Relaxed structures from a DFT study of an adatom of Cu on free-standing monolayer 1T-HfS2

They can include metastable forms and reference structures, such as a clean host or a free molecule. Learned potentials proposed many of the starting structures, and made any amorphous part.

A slab (CuHf36S72, charge -1), relaxed in r2SCAN+rVV10:
109
Lattice="21.7999 0 0 -10.8999 18.8793 0 0 0 19" pbc="T T F"
S 1.824 1.044 7.839
S 5.448 1.046 7.835
S 9.084 1.048 7.835
S 12.719 1.048 7.835
S 16.355 1.046 7.834
S 19.979 1.044 7.838
S 0.002 4.192 7.837
S 3.635 4.192 7.824
S 7.268 4.194 7.835
S 10.902 4.195 7.826
S 14.535 4.194 7.835
S 18.168 4.192 7.823
S -1.816 7.34 7.831
S 1.82 7.34 7.832
S 5.454 7.34 7.835
S 9.085 7.343 7.836
S 12.718 7.343 7.836
S 16.349 7.34 7.834
S -3.634 10.487 7.832
S 0.002 10.488 7.826
S 3.637 10.487 7.832
S 7.271 10.489 7.825
S 10.902 10.492 7.835
S 14.532 10.489 7.825
S -5.451 13.636 7.839
S -1.816 13.637 7.832
S 1.819 13.636 7.832
S 5.455 13.636 7.838
S 9.091 13.631 7.839
S 12.712 13.631 7.839
S -7.265 16.788 7.839
S -3.634 16.782 7.825
S 0.002 16.784 7.834
S 3.638 16.783 7.824
S 7.269 16.788 7.839
S 10.901 16.781 7.833
Hf 0.002 0.037 9.241
Hf -9.05 15.714 9.241
Hf 9.053 15.714 9.242
Hf 3.661 0.014 9.268
Hf 7.275 -0.001 9.281
Hf 10.902 0.002 9.268
Hf 14.529 0 9.281
Hf 18.142 0.015 9.268
Hf 9.084 3.145 9.273
Hf 12.72 3.145 9.273
Hf -1.817 3.156 9.278
Hf 1.82 3.156 9.278
Hf 5.455 3.151 9.281
Hf 16.349 3.152 9.281
Hf 0.002 6.295 9.268
Hf 3.639 6.289 9.271
Hf 7.271 6.291 9.268
Hf 10.902 6.294 9.273
Hf 14.533 6.291 9.268
Hf 18.165 6.289 9.271
Hf -1.817 9.438 9.268
Hf 1.82 9.438 9.268
Hf 5.456 9.438 9.272
Hf 9.082 9.434 9.282
Hf 12.722 9.434 9.282
Hf 16.347 9.438 9.272
Hf -7.257 12.579 9.28
Hf -3.629 12.584 9.268
Hf 0.002 12.588 9.268
Hf 3.633 12.584 9.268
Hf 7.261 12.579 9.279
Hf 10.902 12.556 9.268
Hf -5.439 15.728 9.28
Hf -1.816 15.737 9.272
Hf 1.819 15.737 9.271
Hf 5.442 15.729 9.278
S 0.002 2.088 10.732
S 3.633 2.099 10.712
S 7.268 2.097 10.726
S 10.901 2.096 10.709
S 14.535 2.097 10.726
S 18.171 2.099 10.712
S -1.812 5.247 10.71
S 1.815 5.247 10.71
S 5.452 5.248 10.715
S 9.083 5.244 10.709
S 12.72 5.245 10.709
S 16.352 5.248 10.715
S -3.631 8.39 10.715
S 0.002 8.39 10.706
S 3.634 8.39 10.715
S 7.264 8.388 10.715
S 10.902 8.39 10.727
S 14.539 8.388 10.715
S -5.443 11.538 10.711
S -1.815 11.537 10.707
S 1.818 11.537 10.707
S 5.447 11.538 10.711
S 9.082 11.538 10.713
S 12.721 11.538 10.713
S -7.273 14.688 10.734
S -3.63 14.679 10.711
S 0.002 14.683 10.715
S 3.633 14.679 10.711
S 7.276 14.688 10.733
S -5.448 17.827 10.713
S -1.811 17.828 10.715
S 1.814 17.828 10.714
S 5.451 17.827 10.712
S 10.902 14.617 10.783
S -9.024 17.863 10.783
S 9.028 17.863 10.782
Cu 10.903 16.781 11.177

A slab (CuHf36S72, charge -1, net moment 2 μB), relaxed in r2SCAN+rVV10:
109
Lattice="21.7999 0 0 -10.8999 18.8793 0 0 0 19" pbc="T T F"
S 1.823 1.049 7.822
S 5.452 1.049 7.814
S 12.718 1.049 7.816
S 19.981 1.047 7.812
S 9.083 1.05 7.824
S 16.349 1.05 7.817
S 0.001 4.193 7.819
S 3.635 4.194 7.817
S 7.268 4.194 7.82
S 10.9 4.196 7.82
S 14.534 4.194 7.817
S 18.166 4.194 7.816
S -1.817 7.342 7.819
S 1.818 7.341 7.815
S 5.453 7.341 7.821
S 9.085 7.342 7.819
S 12.716 7.342 7.823
S 16.35 7.341 7.815
S -3.633 10.488 7.816
S 0 10.489 7.818
S 3.635 10.488 7.815
S 7.269 10.488 7.816
S 10.902 10.487 7.813
S 14.532 10.489 7.818
S -5.451 13.637 7.827
S -1.816 13.636 7.815
S 1.817 13.636 7.819
S 5.453 13.636 7.816
S 9.087 13.631 7.82
S 12.716 13.631 7.814
S -7.263 16.786 7.817
S -3.634 16.784 7.819
S 0.001 16.783 7.817
S 3.634 16.784 7.815
S 7.268 16.785 7.812
S 10.898 16.783 7.832
Hf 0.002 0.045 9.221
Hf 3.669 0.019 9.243
Hf 18.133 0.02 9.238
Hf 10.903 12.547 9.24
Hf -9.042 15.709 9.221
Hf 9.047 15.71 9.221
Hf 10.901 0.001 9.257
Hf 14.524 -0.001 9.265
Hf 9.087 3.145 9.261
Hf 12.719 3.146 9.261
Hf -1.819 3.16 9.262
Hf 1.822 3.161 9.264
Hf 5.457 3.154 9.268
Hf 16.347 3.157 9.266
Hf -3.634 6.294 9.256
Hf 0 6.297 9.254
Hf 3.636 6.294 9.257
Hf 7.271 6.291 9.257
Hf 10.904 6.293 9.261
Hf 14.535 6.293 9.256
Hf -5.448 9.438 9.258
Hf -1.817 9.44 9.258
Hf 1.817 9.44 9.256
Hf 5.451 9.438 9.256
Hf 9.081 9.431 9.267
Hf 12.726 9.431 9.269
Hf -7.254 12.575 9.266
Hf -3.629 12.584 9.257
Hf 0 12.587 9.257
Hf 3.631 12.586 9.253
Hf 7.258 12.576 9.262
Hf -5.433 15.728 9.267
Hf -1.814 15.733 9.258
Hf 1.816 15.734 9.256
Hf 5.438 15.73 9.261
Hf -3.621 18.877 9.269
S 0.003 2.09 10.705
S 3.636 2.096 10.699
S 7.27 2.097 10.707
S 10.903 2.096 10.701
S 14.536 2.097 10.704
S 18.168 2.096 10.697
S -1.813 5.246 10.702
S 1.819 5.247 10.697
S 5.452 5.248 10.704
S 9.085 5.244 10.697
S 12.721 5.245 10.702
S 16.354 5.247 10.7
S -3.629 8.39 10.699
S 0.002 8.391 10.698
S 3.636 8.391 10.697
S 7.265 8.389 10.702
S 10.903 8.39 10.706
S 14.54 8.389 10.706
S -5.445 11.537 10.706
S -1.813 11.536 10.696
S 1.819 11.537 10.698
S 5.45 11.536 10.695
S 9.087 11.538 10.698
S 12.719 11.536 10.696
S -7.27 14.687 10.707
S -3.629 14.681 10.705
S 0.004 14.682 10.698
S 3.634 14.681 10.699
S 7.275 14.686 10.704
S -5.447 17.83 10.697
S -1.811 17.827 10.707
S 1.817 17.827 10.699
S 5.454 17.831 10.697
S 10.904 14.622 10.759
S -9.028 17.859 10.763
S 9.034 17.86 10.752
Cu 10.9 16.781 11.188

A slab (CuHf36S72, charge -2, net moment 1 μB), relaxed in r2SCAN+rVV10:
109
Lattice="21.7999 0 0 -10.8999 18.8793 0 0 0 19" pbc="T T F"
S 19.982 1.047 7.844
S 1.82 1.055 7.848
S 5.448 1.051 7.835
S 9.084 1.053 7.843
S 12.719 1.051 7.833
S 16.351 1.055 7.846
S 0.008 4.194 7.846
S 3.631 4.193 7.837
S 7.267 4.197 7.846
S 10.902 4.196 7.841
S 14.537 4.194 7.842
S 18.162 4.193 7.839
S -1.815 7.338 7.846
S 1.818 7.338 7.834
S 5.452 7.34 7.846
S 9.084 7.342 7.839
S 12.718 7.341 7.846
S 16.349 7.338 7.834
S -3.635 10.487 7.838
S 0.003 10.486 7.833
S 3.638 10.486 7.842
S 7.269 10.489 7.841
S 10.9 10.489 7.845
S 14.531 10.487 7.838
S -5.452 13.634 7.838
S -1.816 13.635 7.834
S 1.82 13.634 7.838
S 5.454 13.635 7.833
S 9.085 13.638 7.843
S 12.714 13.635 7.834
S -7.269 16.784 7.845
S -3.633 16.784 7.834
S 0.001 16.785 7.838
S 3.637 16.783 7.838
S 7.273 16.778 7.845
S 10.895 16.778 7.84
Hf 7.266 0.005 9.281
Hf 10.903 0.005 9.28
Hf 5.455 3.147 9.292
Hf 9.084 3.149 9.28
Hf 12.714 3.147 9.29
Hf -1.814 3.187 9.252
Hf 1.841 3.16 9.279
Hf 16.329 3.161 9.277
Hf -3.632 6.302 9.288
Hf 0.003 6.303 9.29
Hf 3.637 6.296 9.292
Hf 7.267 6.293 9.285
Hf 10.904 6.293 9.285
Hf 14.534 6.299 9.291
Hf -1.816 9.442 9.277
Hf 1.821 9.436 9.281
Hf 5.453 9.438 9.28
Hf 9.086 9.443 9.285
Hf 12.718 9.44 9.28
Hf 16.349 9.436 9.281
Hf -3.635 12.585 9.278
Hf 0.003 12.585 9.276
Hf 3.64 12.586 9.28
Hf 7.266 12.583 9.29
Hf 10.906 12.583 9.291
Hf 14.53 12.586 9.281
Hf -9.074 15.729 9.289
Hf -5.447 15.732 9.277
Hf -1.816 15.735 9.276
Hf 1.817 15.732 9.276
Hf 5.445 15.728 9.287
Hf 9.086 15.706 9.277
Hf -10.863 18.861 9.253
Hf -7.256 18.876 9.29
Hf 3.627 18.876 9.287
Hf 7.236 18.861 9.253
S 3.638 2.095 10.726
S 7.272 2.096 10.732
S 10.9 2.095 10.727
S 14.535 2.095 10.728
S -1.813 5.239 10.744
S 1.817 5.249 10.725
S 5.452 5.245 10.738
S 9.086 5.243 10.723
S 12.72 5.245 10.737
S 16.355 5.249 10.724
S -3.627 8.396 10.728
S -0.001 8.396 10.724
S 3.635 8.396 10.732
S 7.267 8.393 10.724
S 10.904 8.393 10.728
S 14.537 8.396 10.728
S -5.445 11.54 10.724
S -1.814 11.54 10.717
S 1.818 11.54 10.723
S 5.448 11.538 10.726
S 9.086 11.54 10.737
S 12.724 11.538 10.728
S -7.259 14.686 10.728
S -3.63 14.684 10.717
S 0.002 14.685 10.721
S 3.631 14.685 10.721
S 7.266 14.687 10.728
S 10.906 14.686 10.725
S -9.086 17.835 10.745
S -5.445 17.827 10.723
S -1.813 17.83 10.723
S 1.816 17.827 10.72
S 5.458 17.835 10.743
S 0.064 2.135 10.805
S 18.109 2.135 10.796
S 9.086 17.762 10.796
Cu 19.985 1.05 11.167

A slab (CuHf36S72, charge +1), relaxed in rev-vdW-DF2:
109
Lattice="21.7761 0 0 -10.888 18.8586 0 0 0 19" pbc="T T F"
S 1.812 1.046 7.775
S 16.336 1.047 7.772
S 19.962 1.048 7.814
S 5.442 1.051 7.77
S 9.073 1.052 7.762
S 12.704 1.052 7.768
S -0.002 4.189 7.773
S 3.638 4.196 7.765
S 7.257 4.194 7.771
S 10.889 4.194 7.77
S 14.509 4.197 7.763
S 18.15 4.19 7.772
S -1.814 7.329 7.77
S 1.817 7.331 7.769
S 5.446 7.332 7.77
S 9.073 7.335 7.774
S 12.701 7.333 7.77
S 16.33 7.332 7.769
S -3.631 10.476 7.758
S 0.001 10.476 7.757
S 3.633 10.476 7.761
S 7.262 10.478 7.77
S 10.886 10.478 7.772
S 14.514 10.476 7.763
S -5.446 13.621 7.759
S -1.815 13.621 7.755
S 1.816 13.621 7.757
S 5.448 13.62 7.769
S 9.074 13.611 7.765
S 12.699 13.621 7.772
S -7.263 16.766 7.773
S -3.631 16.765 7.759
S 0.001 16.765 7.757
S 3.634 16.766 7.77
S 7.26 16.768 7.773
S 10.888 16.767 7.774
Hf 5.465 3.142 9.231
Hf 9.073 3.148 9.215
Hf 12.682 3.143 9.229
Hf -1.814 3.192 9.194
Hf 1.861 3.17 9.185
Hf 16.286 3.17 9.182
Hf -3.637 6.31 9.224
Hf 0.007 6.311 9.225
Hf 3.638 6.305 9.23
Hf 7.262 6.289 9.225
Hf 10.884 6.289 9.226
Hf 14.509 6.305 9.23
Hf -5.444 9.438 9.208
Hf -1.815 9.438 9.204
Hf 1.815 9.438 9.206
Hf 5.446 9.428 9.215
Hf 9.073 9.426 9.226
Hf 12.7 9.427 9.217
Hf -7.251 12.568 9.209
Hf -3.626 12.575 9.205
Hf -0.003 12.574 9.204
Hf 3.622 12.569 9.206
Hf 7.246 12.555 9.231
Hf 10.9 12.555 9.233
Hf -9.056 15.697 9.227
Hf -5.436 15.712 9.207
Hf -1.815 15.713 9.205
Hf 1.807 15.712 9.204
Hf 5.427 15.699 9.225
Hf 9.074 15.66 9.183
Hf -10.846 18.834 9.197
Hf 7.218 18.835 9.194
Hf -7.234 18.854 9.227
Hf -3.622 18.856 9.208
Hf -0.008 18.856 9.206
Hf 3.605 18.854 9.224
S 0.058 2.131 10.723
S 3.628 2.101 10.662
S 7.264 2.09 10.669
S 10.884 2.09 10.667
S 14.52 2.101 10.659
S 18.089 2.13 10.722
S -1.815 5.237 10.672
S 1.818 5.236 10.661
S 5.445 5.24 10.672
S 9.073 5.236 10.671
S 12.702 5.239 10.671
S 16.329 5.234 10.66
S -3.628 8.389 10.665
S 0 8.389 10.664
S 3.626 8.39 10.668
S 7.255 8.384 10.672
S 10.891 8.383 10.672
S 14.52 8.389 10.669
S -5.441 11.527 10.659
S -1.814 11.527 10.656
S 1.812 11.527 10.657
S 5.436 11.524 10.668
S 9.073 11.524 10.672
S 12.71 11.524 10.67
S -7.252 14.666 10.667
S -3.627 14.667 10.657
S -0.001 14.668 10.656
S 3.623 14.666 10.664
S 7.264 14.668 10.661
S 10.882 14.668 10.663
S 9.073 17.745 10.723
S -9.075 17.812 10.675
S -5.438 17.808 10.667
S -1.814 17.808 10.658
S 1.81 17.808 10.664
S 5.445 17.812 10.672
Cu 19.96 1.048 11.245

A slab (CuHf64S128, charge +1), relaxed in r2SCAN+rVV10:
193
Lattice="29.0665 0 0 -14.5333 25.1724 0 0 0 19" pbc="T T F"
S 27.25 1.049 7.816
S 1.821 1.053 7.793
S 5.455 1.052 7.808
S 9.087 1.051 7.816
S 12.717 1.051 7.82
S 16.346 1.051 7.817
S 19.978 1.052 7.81
S 23.612 1.053 7.794
S 0.005 4.198 7.794
S 3.645 4.203 7.801
S 7.271 4.198 7.816
S 10.902 4.198 7.822
S 14.531 4.198 7.822
S 18.163 4.198 7.817
S 21.788 4.203 7.802
S 25.428 4.198 7.794
S -1.817 7.345 7.807
S 1.822 7.345 7.809
S 5.454 7.344 7.816
S 9.086 7.344 7.823
S 12.717 7.343 7.826
S 16.347 7.344 7.824
S 19.979 7.344 7.817
S 23.611 7.345 7.81
S -3.634 10.492 7.812
S 0.001 10.492 7.812
S 3.637 10.491 7.816
S 7.27 10.489 7.821
S 10.901 10.488 7.825
S 14.532 10.488 7.825
S 18.163 10.489 7.821
S 21.796 10.491 7.816
S -5.451 13.636 7.818
S -1.817 13.637 7.818
S 1.818 13.636 7.819
S 5.452 13.634 7.82
S 9.084 13.632 7.821
S 12.717 13.631 7.822
S 16.349 13.632 7.82
S 19.982 13.634 7.819
S -7.266 16.78 7.818
S -3.633 16.782 7.82
S 0 16.782 7.821
S 3.633 16.781 7.819
S 7.266 16.777 7.816
S 10.9 16.777 7.815
S 14.533 16.777 7.815
S 18.167 16.777 7.814
S -9.081 19.926 7.81
S -5.448 19.927 7.817
S -1.816 19.928 7.82
S 1.815 19.927 7.818
S 5.447 19.926 7.812
S 9.083 19.922 7.808
S 12.716 19.915 7.799
S 16.35 19.922 7.807
S -10.898 23.074 7.805
S -7.263 23.074 7.811
S -3.631 23.075 7.818
S -0.001 23.075 7.819
S 3.63 23.074 7.812
S 7.264 23.074 7.807
S 10.9 23.07 7.793
S 14.533 23.07 7.792
Hf -1.817 3.199 9.187
Hf 1.866 3.175 9.202
Hf 23.568 3.175 9.203
Hf -3.642 6.32 9.243
Hf 0.009 6.32 9.242
Hf -5.454 9.454 9.246
Hf -1.817 9.454 9.244
Hf 1.821 9.454 9.246
Hf -10.89 18.869 9.244
Hf 7.256 18.869 9.245
Hf -12.698 22.005 9.241
Hf -9.071 22.019 9.242
Hf 5.438 22.019 9.244
Hf 9.065 22.005 9.242
Hf 12.717 21.969 9.201
Hf -14.488 25.146 9.186
Hf 10.855 25.147 9.186
Hf -10.872 25.167 9.241
Hf -7.252 25.169 9.245
Hf 3.619 25.169 9.246
Hf 7.239 25.167 9.242
Hf 10.904 -0.001 9.256
Hf 14.529 -0.001 9.257
Hf 5.476 3.147 9.256
Hf 9.094 3.15 9.255
Hf 12.717 3.148 9.261
Hf 16.339 3.149 9.256
Hf 19.957 3.148 9.257
Hf 3.647 6.315 9.256
Hf 7.275 6.298 9.258
Hf 10.903 6.296 9.263
Hf 14.53 6.296 9.264
Hf 18.158 6.298 9.258
Hf 21.786 6.316 9.257
Hf 5.458 9.448 9.255
Hf 9.087 9.441 9.263
Hf 12.717 9.44 9.264
Hf 16.346 9.441 9.263
Hf 19.976 9.448 9.255
Hf -7.268 12.591 9.256
Hf -3.633 12.594 9.254
Hf 0 12.594 9.254
Hf 3.634 12.591 9.256
Hf 7.267 12.586 9.26
Hf 10.901 12.583 9.263
Hf 14.533 12.583 9.262
Hf 18.166 12.586 9.26
Hf -9.08 15.73 9.255
Hf -5.448 15.734 9.256
Hf -1.817 15.735 9.257
Hf 1.815 15.734 9.257
Hf 5.447 15.73 9.256
Hf 9.08 15.722 9.254
Hf 12.717 15.723 9.256
Hf 16.353 15.722 9.254
Hf -7.26 18.876 9.253
Hf -3.631 18.878 9.257
Hf -0.002 18.878 9.257
Hf 3.627 18.876 9.254
Hf 10.887 18.857 9.255
Hf 14.546 18.856 9.255
Hf -5.443 22.022 9.253
Hf -1.817 22.024 9.256
Hf 1.81 22.022 9.254
S 0.044 2.123 10.71
S 3.627 2.102 10.668
S 7.267 2.094 10.69
S 10.899 2.097 10.695
S 14.534 2.097 10.696
S 18.166 2.094 10.691
S 21.807 2.102 10.669
S 25.39 2.123 10.71
S -1.817 5.234 10.669
S 1.817 5.237 10.669
S 5.448 5.243 10.688
S 9.082 5.243 10.696
S 12.717 5.243 10.699
S 16.351 5.243 10.696
S 19.985 5.244 10.689
S 23.617 5.237 10.669
S -3.632 8.389 10.683
S -0.001 8.389 10.683
S 3.631 8.393 10.69
S 7.265 8.391 10.696
S 10.9 8.391 10.701
S 14.534 8.391 10.701
S 18.169 8.391 10.696
S 21.803 8.394 10.691
S -5.449 11.536 10.69
S -1.817 11.535 10.689
S 1.815 11.536 10.691
S 5.449 11.537 10.695
S 9.082 11.538 10.699
S 12.717 11.538 10.7
S 16.351 11.539 10.698
S 19.985 11.538 10.695
S -7.266 14.685 10.694
S -3.633 14.683 10.694
S 0 14.683 10.694
S 3.633 14.684 10.695
S 7.266 14.686 10.695
S 10.899 14.686 10.695
S 14.534 14.686 10.694
S 18.167 14.686 10.694
S -9.084 17.833 10.689
S -5.451 17.831 10.693
S -1.817 17.831 10.696
S 1.817 17.831 10.695
S 5.451 17.833 10.69
S 9.08 17.832 10.689
S 12.717 17.832 10.687
S 16.353 17.832 10.688
S -10.901 20.979 10.681
S -7.269 20.979 10.687
S -3.634 20.978 10.694
S 0.001 20.978 10.695
S 3.636 20.979 10.689
S 7.268 20.979 10.683
S 10.907 20.981 10.668
S 14.527 20.981 10.667
S -12.725 24.129 10.668
S -9.085 24.124 10.682
S -5.453 24.124 10.69
S -1.817 24.123 10.695
S 1.819 24.124 10.691
S 5.452 24.124 10.683
S 9.093 24.129 10.668
S 12.717 24.073 10.709
Cu 27.25 1.049 11.208

A slab (CuHf36S72, net moment 1 μB), relaxed in rev-vdW-DF2:
109
Lattice="21.7761 0 0 -10.888 18.8586 0 0 0 19" pbc="T T F"
S 1.811 1.049 7.795
S 5.442 1.05 7.784
S 16.332 1.05 7.799
S 19.96 1.048 7.82
S 9.074 1.05 7.788
S 12.705 1.051 7.789
S -0.001 4.189 7.796
S 3.634 4.194 7.786
S 7.258 4.192 7.79
S 10.89 4.192 7.793
S 14.512 4.194 7.791
S 18.145 4.189 7.798
S -1.816 7.329 7.797
S 1.814 7.331 7.787
S 5.444 7.333 7.79
S 9.073 7.333 7.786
S 12.703 7.331 7.792
S 16.331 7.329 7.789
S -3.63 10.475 7.785
S 0.001 10.475 7.787
S 3.63 10.476 7.789
S 7.259 10.478 7.79
S 10.886 10.477 7.789
S 14.515 10.475 7.786
S -5.446 13.619 7.783
S -1.814 13.62 7.78
S 1.816 13.62 7.787
S 5.446 13.622 7.787
S 9.072 13.614 7.785
S 12.699 13.621 7.783
S -7.263 16.766 7.793
S -3.629 16.765 7.784
S 0.001 16.765 7.786
S 3.633 16.766 7.798
S 7.259 16.765 7.797
S 10.885 16.765 7.795
Hf 7.263 0 9.234
Hf 10.884 0 9.237
Hf 9.073 3.146 9.236
Hf -1.816 3.188 9.217
Hf 1.855 3.166 9.214
Hf 16.291 3.167 9.218
Hf 7.26 6.287 9.243
Hf 10.885 6.288 9.244
Hf -5.446 9.432 9.236
Hf -1.815 9.435 9.234
Hf 1.816 9.433 9.237
Hf 5.446 9.428 9.236
Hf 9.073 9.427 9.242
Hf 12.7 9.427 9.235
Hf -7.257 12.568 9.233
Hf -3.629 12.573 9.232
Hf -0.001 12.573 9.235
Hf 3.627 12.569 9.237
Hf 10.896 12.558 9.249
Hf -9.06 15.7 9.247
Hf -5.439 15.712 9.23
Hf -1.815 15.715 9.233
Hf 1.809 15.713 9.235
Hf 9.073 15.668 9.214
Hf -10.849 18.835 9.217
Hf 7.219 18.837 9.217
Hf -7.239 18.854 9.247
Hf 5.46 3.143 9.25
Hf 12.686 3.143 9.256
Hf -3.636 6.305 9.252
Hf 0.005 6.305 9.25
Hf 3.636 6.3 9.251
Hf 14.509 6.3 9.255
Hf 7.25 12.559 9.251
Hf 5.43 15.702 9.251
Hf 3.61 18.855 9.253
S 3.629 2.098 10.686
S 7.263 2.092 10.692
S 10.881 2.092 10.695
S 14.517 2.098 10.691
S -1.815 5.233 10.708
S 1.817 5.236 10.687
S 5.444 5.239 10.7
S 9.072 5.236 10.691
S 12.7 5.24 10.704
S 16.329 5.237 10.691
S -3.628 8.388 10.693
S -0.002 8.387 10.692
S 3.629 8.387 10.694
S 7.256 8.383 10.69
S 10.889 8.384 10.69
S 14.517 8.389 10.694
S -5.444 11.526 10.689
S -1.816 11.526 10.685
S 1.812 11.526 10.692
S 5.438 11.522 10.694
S 9.074 11.524 10.699
S 12.708 11.523 10.691
S -7.253 14.667 10.688
S -3.63 14.668 10.683
S -0.002 14.668 10.686
S 3.624 14.667 10.693
S 7.262 14.667 10.687
S 10.886 14.666 10.685
S -9.077 17.812 10.705
S -5.441 17.806 10.689
S -1.816 17.809 10.69
S 1.81 17.807 10.693
S 5.449 17.813 10.708
S 0.064 2.132 10.752
S 18.083 2.132 10.755
S 9.074 17.736 10.753
Cu 19.962 1.046 11.22

A slab (CuHf64S128, net moment 1 μB), relaxed in r2SCAN+rVV10:
193
Lattice="29.0665 0 0 -14.5333 25.1724 0 0 0 19" pbc="T T F"
S 27.25 1.049 7.826
S 1.818 1.054 7.813
S 5.449 1.052 7.813
S 9.082 1.053 7.816
S 12.717 1.053 7.813
S 16.35 1.053 7.816
S 19.984 1.053 7.814
S 23.615 1.054 7.813
S 0.005 4.194 7.813
S 3.638 4.198 7.815
S 7.266 4.197 7.823
S 10.9 4.199 7.823
S 14.533 4.199 7.823
S 18.166 4.197 7.823
S 21.795 4.198 7.815
S 25.428 4.194 7.814
S -1.817 7.339 7.817
S 1.819 7.34 7.814
S 5.451 7.341 7.823
S 9.084 7.343 7.825
S 12.716 7.344 7.83
S 16.349 7.342 7.826
S 19.982 7.341 7.823
S 23.614 7.34 7.814
S -3.635 10.485 7.811
S 0.001 10.485 7.81
S 3.637 10.486 7.816
S 7.27 10.487 7.823
S 10.901 10.487 7.83
S 14.532 10.488 7.83
S 18.163 10.487 7.823
S 21.796 10.486 7.816
S -5.453 13.632 7.807
S -1.817 13.632 7.803
S 1.819 13.633 7.808
S 5.454 13.633 7.814
S 9.086 13.633 7.823
S 12.716 13.634 7.825
S 16.347 13.633 7.822
S 19.979 13.633 7.813
S -7.27 16.78 7.807
S -3.635 16.781 7.802
S 0.001 16.781 7.802
S 3.637 16.78 7.808
S 7.271 16.78 7.816
S 10.901 16.781 7.823
S 14.532 16.781 7.822
S 18.162 16.78 7.815
S -9.087 19.928 7.809
S -5.453 19.93 7.802
S -1.817 19.93 7.802
S 1.819 19.929 7.803
S 5.453 19.928 7.81
S 9.086 19.927 7.813
S 12.716 19.923 7.814
S 16.346 19.927 7.813
S -10.903 23.076 7.816
S -7.269 23.078 7.809
S -3.634 23.078 7.807
S 0.001 23.078 7.807
S 3.635 23.078 7.81
S 7.269 23.076 7.816
S 10.903 23.071 7.813
S 14.529 23.071 7.813
Hf 7.273 0 9.25
Hf 10.902 0 9.25
Hf -1.817 3.192 9.212
Hf 1.855 3.169 9.231
Hf 23.578 3.169 9.231
Hf -1.817 9.448 9.247
Hf -3.635 12.589 9.244
Hf 0.001 12.589 9.244
Hf -9.083 15.731 9.249
Hf -5.45 15.733 9.241
Hf -1.817 15.733 9.238
Hf 1.816 15.733 9.242
Hf -10.897 18.873 9.249
Hf -7.265 18.877 9.243
Hf -3.633 18.879 9.237
Hf -0.001 18.879 9.238
Hf 3.631 18.877 9.244
Hf 7.263 18.873 9.25
Hf -9.076 22.022 9.246
Hf -5.447 22.025 9.243
Hf -1.817 22.026 9.241
Hf 1.813 22.025 9.244
Hf 5.442 22.022 9.246
Hf 12.716 21.981 9.231
Hf -14.493 25.149 9.212
Hf 10.86 25.149 9.212
Hf 14.531 0.001 9.25
Hf 18.16 0 9.25
Hf 5.466 3.146 9.266
Hf 9.089 3.149 9.257
Hf 12.716 3.148 9.26
Hf 16.344 3.149 9.258
Hf 19.967 3.146 9.266
Hf -3.639 6.312 9.257
Hf 0.005 6.312 9.257
Hf 3.641 6.307 9.266
Hf 7.269 6.295 9.263
Hf 10.901 6.294 9.266
Hf 14.532 6.294 9.266
Hf 18.164 6.295 9.264
Hf 21.792 6.307 9.266
Hf -5.454 9.445 9.251
Hf 1.82 9.445 9.25
Hf 5.454 9.443 9.258
Hf 9.085 9.44 9.266
Hf 12.716 9.44 9.268
Hf 16.348 9.44 9.266
Hf 19.978 9.443 9.258
Hf -7.268 12.588 9.25
Hf 3.635 12.588 9.25
Hf 7.267 12.586 9.26
Hf 10.9 12.585 9.266
Hf 14.532 12.585 9.266
Hf 18.165 12.586 9.26
Hf 5.449 15.731 9.25
Hf 9.082 15.727 9.257
Hf 12.716 15.73 9.263
Hf 16.351 15.727 9.257
Hf 10.891 18.866 9.266
Hf 14.542 18.865 9.265
Hf -12.703 22.012 9.256
Hf 9.069 22.012 9.256
Hf -10.881 25.167 9.256
Hf 7.247 25.168 9.257
S 0.05 2.126 10.742
S 3.63 2.098 10.687
S 7.269 2.093 10.697
S 10.899 2.093 10.694
S 14.533 2.093 10.694
S 18.164 2.093 10.698
S 21.803 2.098 10.688
S 25.383 2.126 10.743
S -1.817 5.236 10.696
S 1.815 5.241 10.687
S 5.448 5.243 10.703
S 9.082 5.241 10.7
S 12.716 5.241 10.703
S 16.351 5.241 10.7
S 19.984 5.243 10.703
S 23.618 5.241 10.688
S -3.631 8.393 10.69
S -0.002 8.393 10.69
S 3.63 8.395 10.697
S 7.263 8.391 10.7
S 10.899 8.39 10.705
S 14.534 8.39 10.705
S 18.17 8.391 10.7
S 21.802 8.395 10.698
S -5.448 11.539 10.688
S -1.817 11.539 10.683
S 1.814 11.539 10.688
S 5.446 11.539 10.694
S 9.081 11.539 10.703
S 12.716 11.539 10.705
S 16.352 11.539 10.703
S 19.987 11.54 10.694
S -7.263 14.686 10.684
S -3.632 14.686 10.679
S -0.002 14.686 10.679
S 3.629 14.686 10.684
S 7.263 14.687 10.694
S 10.898 14.687 10.699
S 14.535 14.687 10.699
S 18.17 14.687 10.693
S -9.081 17.832 10.687
S -5.448 17.831 10.678
S -1.817 17.831 10.676
S 1.814 17.831 10.678
S 5.447 17.832 10.688
S 9.078 17.831 10.697
S 12.717 17.832 10.703
S 16.355 17.831 10.697
S -10.897 20.978 10.689
S -7.265 20.976 10.682
S -3.633 20.975 10.678
S -0.001 20.975 10.678
S 3.632 20.976 10.683
S 7.263 20.978 10.69
S 10.902 20.98 10.687
S 14.531 20.98 10.687
S -12.724 24.128 10.696
S -9.083 24.12 10.689
S -5.45 24.12 10.687
S -1.817 24.119 10.684
S 1.816 24.12 10.688
S 5.449 24.12 10.69
S 9.09 24.128 10.696
S 12.717 24.066 10.743
Cu 27.25 1.049 11.198
